Relaxed structures from a DFT study of gaseous Si(OMe)3(OPh); name: trimethoxy(phenoxy)silane

They can include metastable forms and fragments. An ion may have rearranged or come apart. Learned potentials proposed many of the starting structures.

The neutral form of Si(OMe)3(OPh) (9 C, 14 H, 4 O and 1 Si atoms, singlet), relaxed in ωB97X-D3(BJ):
28
pbc="F F F"
Si -0.901 -0.283 -0.873
C -0.405 0.008 -3.482
O -1.303 0.145 -2.39
H -0.93 0.312 -4.4
H 0.481 0.649 -3.346
H -0.071 -1.038 -3.594
C -2.511 1.529 0.24
O -2.105 0.173 0.118
H -2.812 1.942 -0.737
H -1.697 2.147 0.654
H -3.371 1.571 0.925
C -1.732 -2.818 -0.829
O -0.673 -1.881 -0.694
H -1.314 -3.829 -0.71
H -2.206 -2.745 -1.823
H -2.503 -2.656 -0.058
C 0.805 -0.141 1.781
C 1.586 -0.066 2.936
C 2.794 0.633 2.937
C 3.221 1.263 1.765
C 2.45 1.196 0.606
C 1.242 0.493 0.614
O 0.519 0.468 -0.55
H -0.138 -0.692 1.785
H 1.241 -0.565 3.847
H 3.4 0.686 3.845
H 4.166 1.814 1.752
H 2.769 1.683 -0.319

The cation of Si(OMe)3(OPh) (9 C, 14 H, 4 O and 1 Si atoms, charge +1, doublet), relaxed in ωB97X-D3(BJ):
28
pbc="F F F"
Si -1.046 0.01 -0.657
C -1.22 0.934 -3.203
O -1.686 0.855 -1.852
H -2.041 1.322 -3.82
H -0.363 1.621 -3.267
H -0.922 -0.059 -3.576
C -2.853 1.169 1.027
O -1.9 0.15 0.69
H -3.339 1.563 0.123
H -2.347 1.988 1.56
H -3.608 0.719 1.686
C -1.52 -2.577 -1.231
O -0.606 -1.507 -0.951
H -0.931 -3.492 -1.37
H -2.088 -2.37 -2.151
H -2.219 -2.715 -0.392
C 2.64 1.178 0.466
C 3.617 0.919 1.391
C 3.397 -0.061 2.393
C 2.176 -0.783 2.459
C 1.181 -0.546 1.546
C 1.396 0.446 0.519
O 0.512 0.726 -0.377
H 2.759 1.922 -0.325
H 4.565 1.462 1.363
H 4.18 -0.264 3.129
H 2.033 -1.528 3.245
H 0.231 -1.083 1.578

The neutral form of Si(OMe)2(OPh) (8 C, 11 H, 3 O and 1 Si atoms, doublet), relaxed in ωB97X-D3(BJ):
23
pbc="F F F"
Si -0.016 1.452 -0.512
C -0.396 1.884 -3.16
O -0.225 0.987 -2.069
H 0.453 2.581 -3.233
H -1.328 2.464 -3.057
H -0.453 1.287 -4.083
C 1.732 3.153 0.676
O 1.119 2.634 -0.496
H 2.473 3.905 0.368
H 0.992 3.636 1.335
H 2.244 2.355 1.239
C 0.328 -1.56 1.942
C -0.24 -2.775 2.323
C -1.135 -3.435 1.477
C -1.454 -2.87 0.241
C -0.887 -1.657 -0.156
C 0.001 -1.003 0.703
O 0.595 0.186 0.356
H 1.027 -1.029 2.592
H 0.019 -3.209 3.293
H -1.58 -4.386 1.78
H -2.15 -3.381 -0.431
H -1.117 -1.22 -1.13

The cation of Si(OMe)2(OPh) (8 C, 11 H, 3 O and 1 Si atoms, charge +1, singlet), relaxed in ωB97X-D3(BJ):
23
pbc="F F F"
Si 0.481 1.394 -0.334
C -0.052 2.015 -2.983
O -0.058 1.195 -1.783
H 0.409 2.99 -2.777
H -1.095 2.138 -3.299
H 0.515 1.471 -3.748
C 1.744 3.237 1.301
O 1.168 2.74 0.062
H 2.797 3.469 1.103
H 1.198 4.149 1.572
H 1.655 2.482 2.093
C -1.486 -1.238 0.181
C -2.009 -2.532 0.193
C -1.269 -3.585 0.734
C -0.002 -3.35 1.272
C 0.538 -2.062 1.271
C -0.22 -1.04 0.717
O 0.339 0.269 0.744
H -2.06 -0.405 -0.233
H -3.004 -2.714 -0.221
H -1.685 -4.596 0.741
H 0.575 -4.173 1.7
H 1.523 -1.854 1.693

The anion of Si(OMe)2(OPh) (8 C, 11 H, 3 O and 1 Si atoms, charge -1, singlet), relaxed in ωB97X-D3(BJ):
23
pbc="F F F"
Si 0.012 0.93 -1.852
C 2.197 -0.116 -3.039
O 0.803 -0.145 -2.95
H 2.519 -0.557 -4.002
H 2.599 0.919 -2.991
H 2.676 -0.691 -2.221
C -1.827 -1.099 -1.862
O -1.563 0.277 -1.991
H -1.144 -1.708 -2.48
H -2.867 -1.3 -2.184
H -1.724 -1.436 -0.812
C 1.08 -0.158 1.901
C 0.727 0.033 3.235
C -0.502 0.613 3.575
C -1.369 0.992 2.546
C -1.032 0.8 1.205
C 0.209 0.221 0.853
O 0.576 0.004 -0.402
H 2.04 -0.606 1.629
H 1.423 -0.273 4.024
H -0.777 0.766 4.624
H -2.336 1.448 2.789
H -1.72 1.086 0.405
